Relaxed structures: Pcca BiGaO3(001) on F-43m GaAs(110)

3 cells of BiGaO3(001) on 4 of GaAs(110), with [100] along [001]; the film is strained by +4.4% and +3.6% in the plane and −4.6% along its normal. The learned potential PET-MAD placed the film on the substrate, for up to three pairs of terminations. DFT then relaxed up to 6 Å on each side of the interface, with the rest of the substrate held and the rest of the film rigid, and the same atoms of each slab alone.

The interface (48 As, 24 Bi, 72 Ga and 72 O atoms), relaxed in r2SCAN+rVV10:
216
Lattice="0 5.6497 0 -15.9798 0 0 0 0 56" pbc="T T F"
As -11.993 1.229 6.78
As -7.998 1.229 6.78
As -4.003 1.229 6.78
As -0.008 1.229 6.78
Ga -13.99 2.421 7.449
Ga -9.995 2.421 7.449
Ga -6 2.421 7.449
Ga -2.005 2.421 7.449
Ga -11.986 0.015 8.933
Ga -7.991 0.015 8.933
Ga -3.996 0.015 8.933
Ga -0.001 0.015 8.933
As -13.985 4.246 9.033
As -9.99 4.246 9.033
As -5.995 4.246 9.033
As -2 4.246 9.033
As -11.986 1.387 10.999
As -7.991 1.387 10.999
As -3.996 1.387 10.999
As -0.001 1.387 10.999
Ga -13.982 2.811 11.031
Ga -9.988 2.811 11.031
Ga -5.992 2.811 11.031
Ga -1.998 2.811 11.031
Ga -11.985 0 13.012
Ga -7.99 0 13.012
Ga -3.995 0 13.012
Ga 0 0 13.012
As -13.982 4.237 13.012
As -9.987 4.237 13.012
As -5.992 4.237 13.012
As -1.998 4.237 13.012
As -11.985 1.412 15.01
As -7.99 1.412 15.01
As -3.995 1.412 15.01
As 0 1.412 15.01
Ga -13.982 2.825 15.01
Ga -9.987 2.825 15.01
Ga -5.992 2.825 15.01
Ga -1.998 2.825 15.01
Ga -11.985 0 17.008
Ga -7.99 0 17.008
Ga -3.995 0 17.008
Ga 0 0 17.008
As -13.982 4.237 17.008
As -9.987 4.237 17.008
As -5.992 4.237 17.008
As -1.998 4.237 17.008
As -11.985 1.412 19.005
As -7.99 1.412 19.005
As -3.995 1.412 19.005
As 0 1.412 19.005
Ga -13.982 2.825 19.005
Ga -9.987 2.825 19.005
Ga -5.992 2.825 19.005
Ga -1.998 2.825 19.005
Ga -11.985 0 21.002
Ga -7.99 0 21.002
Ga -3.995 0 21.002
Ga 0 0 21.002
As -13.982 4.237 21.002
As -9.987 4.237 21.002
As -5.992 4.237 21.002
As -1.998 4.237 21.002
As -11.985 1.412 23
As -7.99 1.412 23
As -3.995 1.412 23
As 0 1.412 23
Ga -13.982 2.825 23
Ga -9.987 2.825 23
Ga -5.992 2.825 23
Ga -1.998 2.825 23
Ga -3.979 5.601 24.949
Ga -15.947 0.001 25
Ga -12.007 0.043 25.025
As -13.976 4.22 25.046
As -10.021 4.249 25.001
As -5.999 4.239 24.969
As -1.975 4.219 25.005
Ga -8.026 5.631 24.969
As -8.042 1.458 26.914
Ga -6.008 2.753 26.894
As -15.954 1.38 27.019
As -3.989 1.365 26.957
As -11.983 1.5 27.011
Ga -1.97 2.752 26.971
Ga -9.993 2.956 27.083
Ga -13.998 2.898 27.151
Ga -3.905 5.204 28.553
Ga -7.917 0.06 28.86
As -6.04 4.139 28.888
Ga -0.16 5.452 28.891
Ga -12.004 5.615 28.889
As -2.032 3.873 29.136
As -9.938 4.281 29.148
As -14.023 4.205 29.242
O -0.844 0.831 30.36
O -7.288 1.099 30.372
O -12.061 1.027 30.481
Bi -5.608 2.504 31.158
Bi -10.521 2.349 31.545
Bi -15.641 2.323 31.553
Ga -1.867 5.638 31.657
Ga -12.727 0.03 31.885
O -3.672 0.017 31.856
Ga -7.527 0.101 31.928
O -9.315 0.18 32.217
O -6.404 4.293 32.198
O -14.492 0.327 32.268
O -0.906 4.197 32.342
O -11.731 4.184 32.368
O -1.177 1.358 32.933
O -6.669 1.459 32.932
O -11.876 1.324 33.097
O -3.931 3.035 33.446
O -9.32 3.069 33.545
O -14.605 3.072 33.58
Bi -4.683 5.008 33.585
Bi -15.606 4.99 33.876
Bi -10.305 4.974 33.896
Ga -2.376 2.263 34.064
Ga -13.059 2.247 34.2
Ga -7.76 2.28 34.193
O -2.974 0.685 34.989
O -8.363 0.73 35.1
O -1.543 3.542 35.15
O -13.691 0.758 35.162
O -6.87 3.548 35.185
O -12.19 3.552 35.19
Ga -12.953 4.991 36.12
Ga -7.626 4.991 36.12
Ga -2.299 4.991 36.12
Bi -15.615 2.163 36.424
Bi -10.288 2.163 36.424
Bi -4.962 2.163 36.424
O -11.499 0.198 36.934
O -6.173 0.198 36.934
O -0.846 0.198 36.934
O -14.403 4.129 36.934
O -9.077 4.129 36.934
O -3.75 4.129 36.934
O -14.402 1.308 38.026
O -9.075 1.308 38.026
O -3.749 1.308 38.026
O -11.494 3.024 38.03
O -6.168 3.024 38.03
O -0.841 3.024 38.03
Bi -15.61 4.987 38.535
Bi -10.284 4.987 38.535
Bi -4.957 4.987 38.535
Ga -12.951 2.169 38.839
Ga -7.625 2.169 38.839
Ga -2.298 2.169 38.839
O -12.211 0.761 39.84
O -6.885 0.761 39.84
O -1.558 0.761 39.84
O -13.691 3.584 39.83
O -8.364 3.584 39.83
O -3.038 3.584 39.83
Ga -12.952 4.995 40.829
Ga -7.625 4.995 40.829
Ga -2.299 4.995 40.829
Bi -15.618 2.163 41.136
Bi -10.292 2.163 41.136
Bi -4.965 2.163 41.136
O -14.407 0.199 41.641
O -9.08 0.199 41.641
O -3.753 0.199 41.641
O -11.502 4.131 41.64
O -6.176 4.131 41.64
O -0.849 4.131 41.64
O -11.503 1.308 42.736
O -6.177 1.308 42.736
O -0.85 1.308 42.736
O -14.409 3.024 42.738
O -9.082 3.024 42.738
O -3.755 3.024 42.738
Bi -15.62 4.991 43.242
Bi -10.293 4.991 43.242
Bi -4.966 4.991 43.242
Ga -12.956 2.165 43.551
Ga -7.629 2.165 43.551
Ga -2.302 2.165 43.551
O -13.715 0.741 44.521
O -8.389 0.741 44.521
O -3.062 0.741 44.521
O -12.221 3.566 44.56
O -6.895 3.566 44.56
O -1.568 3.566 44.56
Ga -12.84 5.077 45.501
Ga -7.513 5.077 45.501
Ga -2.186 5.077 45.501
Bi -15.627 2.08 45.904
Bi -10.3 2.08 45.904
Bi -4.973 2.08 45.904
O -11.278 0.174 46.166
O -5.951 0.174 46.166
O -0.625 0.174 46.166
O -14.079 4.17 46.596
O -8.753 4.17 46.596
O -3.426 4.17 46.596
O -14.171 1.384 47.396
O -8.845 1.384 47.396
O -3.518 1.384 47.396
O -11.36 3.042 47.578
O -6.034 3.042 47.578
O -0.707 3.042 47.578
Ga -13.169 2.888 47.867
Ga -7.843 2.888 47.867
Ga -2.516 2.888 47.867
Bi -15.33 5.004 48.203
Bi -10.003 5.004 48.203
Bi -4.677 5.004 48.203
O -13.891 3.866 49.211
O -8.565 3.866 49.211
O -3.238 3.866 49.211

The strained slab of Pcca BiGaO3(001) alone (24 Bi, 24 Ga and 72 O atoms), relaxed in r2SCAN+rVV10:
120
Lattice="0 5.6497 0 -15.9798 0 0 0 0 32" pbc="T T F"
O -12.063 1.063 6.641
O -6.738 1.066 6.641
O -1.409 1.063 6.641
Bi -15.922 2.172 7.637
Bi -10.596 2.172 7.638
Bi -5.271 2.175 7.638
Ga -12.769 0.077 7.984
Ga -7.443 0.078 7.984
Ga -2.116 0.078 7.984
O -14.584 0.233 8.266
O -9.258 0.233 8.266
O -3.931 0.233 8.266
O -11.77 4.219 8.443
O -6.443 4.22 8.442
O -1.117 4.219 8.443
O -11.854 1.349 9.253
O -6.527 1.35 9.253
O -1.2 1.349 9.252
O -14.655 3.01 9.664
O -9.329 3.01 9.664
O -4.002 3.011 9.664
Bi -15.644 4.905 9.937
Bi -10.317 4.906 9.938
Bi -4.99 4.907 9.937
Ga -13.097 2.263 10.337
Ga -7.771 2.263 10.337
Ga -2.444 2.263 10.336
O -13.713 0.749 11.273
O -8.386 0.749 11.273
O -3.06 0.749 11.272
O -12.224 3.583 11.309
O -6.898 3.583 11.309
O -1.571 3.583 11.309
Ga -12.985 5 12.285
Ga -7.658 5 12.285
Ga -2.332 5 12.285
Bi -15.647 2.173 12.589
Bi -10.32 2.173 12.589
Bi -4.994 2.173 12.589
O -11.531 0.207 13.099
O -6.205 0.207 13.099
O -0.878 0.207 13.099
O -14.435 4.139 13.099
O -9.109 4.139 13.099
O -3.782 4.139 13.099
O -14.434 1.318 14.191
O -9.107 1.318 14.191
O -3.781 1.318 14.191
O -11.527 3.034 14.195
O -6.2 3.034 14.195
O -0.873 3.034 14.195
Bi -15.642 4.997 14.7
Bi -10.316 4.997 14.7
Bi -4.989 4.997 14.7
Ga -12.984 2.179 15.004
Ga -7.657 2.179 15.004
Ga -2.33 2.179 15.004
O -12.243 0.77 16.004
O -6.917 0.77 16.004
O -1.59 0.77 16.004
O -13.723 3.594 15.995
O -8.396 3.594 15.995
O -3.07 3.594 15.995
Ga -12.984 5.004 16.994
Ga -7.657 5.004 16.994
Ga -2.331 5.004 16.994
Bi -15.651 2.172 17.301
Bi -10.324 2.172 17.301
Bi -4.997 2.172 17.301
O -14.439 0.209 17.806
O -9.112 0.209 17.806
O -3.786 0.209 17.806
O -11.534 4.141 17.805
O -6.208 4.141 17.805
O -0.881 4.141 17.805
O -11.535 1.317 18.901
O -6.209 1.317 18.901
O -0.882 1.317 18.901
O -14.441 3.034 18.903
O -9.114 3.034 18.903
O -3.788 3.034 18.903
Bi -15.652 5.001 19.407
Bi -10.325 5.001 19.407
Bi -4.999 5.001 19.407
Ga -12.988 2.175 19.716
Ga -7.661 2.175 19.716
Ga -2.334 2.175 19.716
O -13.747 0.751 20.686
O -8.421 0.751 20.686
O -3.094 0.751 20.686
O -12.254 3.576 20.725
O -6.927 3.576 20.725
O -1.6 3.576 20.725
Ga -12.872 5.087 21.666
Ga -7.545 5.087 21.666
Ga -2.219 5.087 21.666
Bi -15.659 2.09 22.069
Bi -10.332 2.09 22.069
Bi -5.006 2.09 22.069
O -11.31 0.184 22.331
O -5.983 0.184 22.331
O -0.657 0.184 22.331
O -14.112 4.179 22.761
O -8.785 4.179 22.761
O -3.458 4.179 22.761
O -14.204 1.394 23.561
O -8.877 1.394 23.561
O -3.55 1.394 23.561
O -11.392 3.052 23.743
O -6.066 3.052 23.743
O -0.739 3.052 23.743
Ga -13.202 2.898 24.032
Ga -7.875 2.898 24.032
Ga -2.549 2.898 24.032
Bi -15.362 5.014 24.368
Bi -10.036 5.014 24.368
Bi -4.709 5.014 24.368
O -13.923 3.875 25.376
O -8.597 3.875 25.376
O -3.27 3.875 25.376
